Relaxed structures: R-3 CrGeTe3(0001) on P63/mmc WSe2(0001)

1 cell of CrGeTe3(0001) on 4 of WSe2(0001), with [11-20] along [11-20]; the film is strained by −4.0% and −4.0% in the plane and +4.4% along its normal. The learned potential PET-MAD placed the film on the substrate, for up to three pairs of terminations. DFT then relaxed up to 6 Å on each side of the interface, with the rest of the substrate held and the rest of the film rigid, and the same atoms of each slab alone.

The interface (8 Cr, 8 Ge, 32 Se, 24 Te and 16 W atoms), relaxed in r2SCAN+rVV10:
88
Lattice="6.5986 0 0 -3.2993 5.7146 0 0 0 67.2" pbc="T T F"
Se 1.656 0.946 7.604
Se 4.955 0.946 7.604
Se 0.006 3.803 7.604
Se 3.306 3.803 7.604
W 0.004 1.898 9.268
W 3.303 1.898 9.268
W -1.646 4.755 9.268
W 1.653 4.755 9.268
Se 1.653 0.945 10.928
Se 4.953 0.945 10.928
Se 0.004 3.803 10.928
Se 3.303 3.803 10.928
Se 0 1.905 14.244
Se 3.299 1.905 14.244
Se -1.65 4.762 14.244
Se 1.65 4.762 14.244
W 1.65 0.952 15.91
W 4.949 0.952 15.91
W 0 3.81 15.91
W 3.299 3.81 15.91
Se 0 1.905 17.576
Se 3.299 1.905 17.576
Se -1.65 4.762 17.576
Se 1.65 4.762 17.576
Se 1.65 0.952 20.786
Se 4.949 0.952 20.786
Se 0 3.81 20.786
Se 3.299 3.81 20.786
W 0 1.905 22.452
W 3.299 1.905 22.452
W -1.65 4.762 22.452
W 1.65 4.762 22.452
Se 1.65 0.952 24.118
Se 4.949 0.952 24.118
Se 0 3.81 24.118
Se 3.299 3.81 24.118
Se 0.004 1.943 27.39
Se 3.305 1.935 27.39
Se -1.642 4.797 27.387
Se 1.662 4.798 27.39
W 1.652 0.986 29.054
W 4.956 0.987 29.058
W 0.009 3.85 29.054
W 3.312 3.84 29.054
Se 3.299 1.933 30.721
Se 0.005 1.95 30.719
Se -1.641 4.798 30.723
Se 1.668 4.793 30.718
Te 0.503 0.787 34.301
Te 4.213 2.957 34.299
Te 0.476 5.088 34.302
Ge 1.731 2.945 34.889
Cr 5.031 1.04 36.087
Cr -1.568 4.848 36.111
Ge 1.732 2.944 37.271
Te 2.978 0.81 37.89
Te -0.739 2.932 37.891
Te 2.957 5.09 37.891
Te 0.867 1.06 41.469
Te 3.798 3.139 41.469
Te 0.532 4.637 41.469
Ge 5.032 1.04 42.027
Cr -1.567 4.85 43.249
Cr 1.732 2.945 43.294
Ge 5.032 1.04 44.516
Te 2.598 1.021 45.074
Te -0.367 3.158 45.074
Te 2.966 4.657 45.074
Te 0.498 1.234 48.707
Te 3.831 2.732 48.707
Te 0.867 4.87 48.707
Ge -1.567 4.85 49.265
Cr 5.032 1.04 50.532
Cr 1.732 2.945 50.486
Ge -1.567 4.85 51.753
Te 2.932 1.253 52.311
Te -0.333 2.752 52.311
Te 2.597 4.831 52.311
Te 0.532 0.828 55.944
Te 4.166 2.965 55.944
Te 0.498 5.043 55.944
Ge 1.732 2.945 56.502
Cr 5.032 1.04 57.724
Cr -1.567 4.85 57.77
Ge 1.732 2.945 58.991
Te 2.966 0.847 59.549
Te -0.702 2.926 59.549
Te 2.932 5.063 59.549

The strained slab of R-3 CrGeTe3(0001) alone (8 Cr, 8 Ge and 24 Te atoms), relaxed in r2SCAN+rVV10:
40
Lattice="6.5986 0 0 -3.2993 5.7146 0 0 0 38.4" pbc="T T F"
Te 0.5 0.803 6.551
Te 4.204 2.949 6.551
Te 0.493 5.084 6.551
Ge 1.732 2.945 7.175
Cr 5.031 1.04 8.341
Cr -1.567 4.85 8.352
Ge 1.733 2.944 9.552
Te 2.978 0.803 10.147
Te -0.745 2.937 10.147
Te 2.964 5.093 10.147
Te 0.867 1.06 13.779
Te 3.798 3.138 13.779
Te 0.532 4.637 13.779
Ge 5.032 1.04 14.337
Cr 1.732 2.945 15.604
Cr -1.567 4.85 15.558
Ge 5.032 1.04 16.825
Te 2.598 1.021 17.384
Te -0.367 3.158 17.384
Te 2.966 4.657 17.384
Te 0.498 1.234 21.016
Te 3.831 2.732 21.016
Te 0.867 4.869 21.016
Ge -1.567 4.85 21.575
Cr 5.032 1.04 22.842
Cr 1.732 2.945 22.796
Ge -1.567 4.85 24.063
Te 2.932 1.253 24.621
Te -0.333 2.752 24.621
Te 2.598 4.83 24.621
Te 0.532 0.827 28.254
Te 4.166 2.964 28.254
Te 0.498 5.043 28.254
Ge 1.732 2.945 28.812
Cr 5.032 1.04 30.033
Cr -1.567 4.85 30.079
Ge 1.732 2.945 31.3
Te 2.966 0.847 31.859
Te -0.702 2.925 31.859
Te 2.932 5.063 31.859
